Relaxed crystal structures

SmCu5Sn (Pnma), relaxed in r2SCAN:
{"group": "Pnma", "cell": {"a": 8.23, "b": 4.981, "c": 10.556}, "sites": [["Sm", "4c", 0.2525, 0.25, 0.5611], ["Cu", "8d", 0.0703, 0.5002, 0.3123], ["Sn", "4c", 0.1386, 0.25, 0.8611], ["Cu", "4c", 0.3191, 0.25, 0.2425], ["Cu", "4c", 0.0609, 0.25, 0.1047], ["Cu", "4c", 0.4184, 0.25, 0.0167]]}

Sm4MgCu (F-43m), relaxed in r2SCAN:
{"group": "F-43m", "cell": {"a": 14.004}, "sites": [["Sm", "24g", 0.566, 0.25, 0.25], ["Sm", "24f", 0.1895, 0, 0], ["Sm", "16e", 0.3484, 0.3484, 0.3484], ["Cu", "16e", 0.1427, 0.1427, 0.1427], ["Mg", "16e", 0.5788, 0.5788, 0.5788]]}

Ca3SmMgCu (F-43m), relaxed in r2SCAN:
{"group": "F-43m", "cell": {"a": 14.425}, "sites": [["Ca", "24g", 0.5599, 0.25, 0.25], ["Ca", "24f", 0.1935, 0, 0], ["Sm", "16e", 0.3458, 0.3458, 0.3458], ["Cu", "16e", 0.1445, 0.1445, 0.1445], ["Mg", "16e", 0.5768, 0.5768, 0.5768]]}

La5Sm3Mg2Cu2 (F-43m), relaxed in r2SCAN:
{"group": "F-43m", "cell": {"a": 14.333}, "sites": [["Sm", "24g", 0.5685, 0.25, 0.25], ["La", "24f", 0.1939, 0, 0], ["La", "16e", 0.3482, 0.3482, 0.3482], ["Cu", "16e", 0.1416, 0.1416, 0.1416], ["Mg", "16e", 0.5792, 0.5792, 0.5792]]}

La13Sm3Mg4Cu4 (R3m), relaxed in r2SCAN:
{"group": "R3m", "cell": {"a": 10.162, "c": 25.049}, "sites": [["Sm", "9b", 0.8778, 0.1222, 0.69], ["La", "9b", 0.1231, 0.8769, 0.8118], ["La", "9b", 0.1296, 0.8704, 0.066], ["La", "9b", 0.8703, 0.1297, 0.9385], ["La", "3a", 0, 0, 0.3514], ["La", "9b", 0.4642, 0.5358, 0.8874], ["Cu", "3a", 0, 0, 0.144], ["Cu", "9b", 0.1899, 0.8101, 0.9559], ["Mg", "3a", 0, 0, 0.5818], ["Mg", "9b", 0.7709, 0.2291, 0.8095]]}

La13Sm3Mg4Cu4 (R3m), relaxed in PBEsol:
{"group": "R3m", "cell": {"a": 9.973, "c": 24.524}, "sites": [["Sm", "9b", 0.8769, 0.1231, 0.69], ["La", "9b", 0.1237, 0.8763, 0.8125], ["La", "9b", 0.1298, 0.8702, 0.0663], ["La", "9b", 0.8701, 0.1299, 0.9382], ["La", "3a", 0, 0, 0.3512], ["La", "9b", 0.4642, 0.5358, 0.8871], ["Cu", "3a", 0, 0, 0.1439], ["Cu", "9b", 0.1896, 0.8104, 0.9557], ["Mg", "3a", 0, 0, 0.5826], ["Mg", "9b", 0.7721, 0.2279, 0.809]]}

SmCu2In (Fm-3m), relaxed in r2SCAN:
{"group": "Fm-3m", "cell": {"a": 6.67}, "sites": [["Sm", "4a", 0, 0, 0], ["In", "4b", 0.5, 0.5, 0.5], ["Cu", "8c", 0.25, 0.25, 0.25]]}
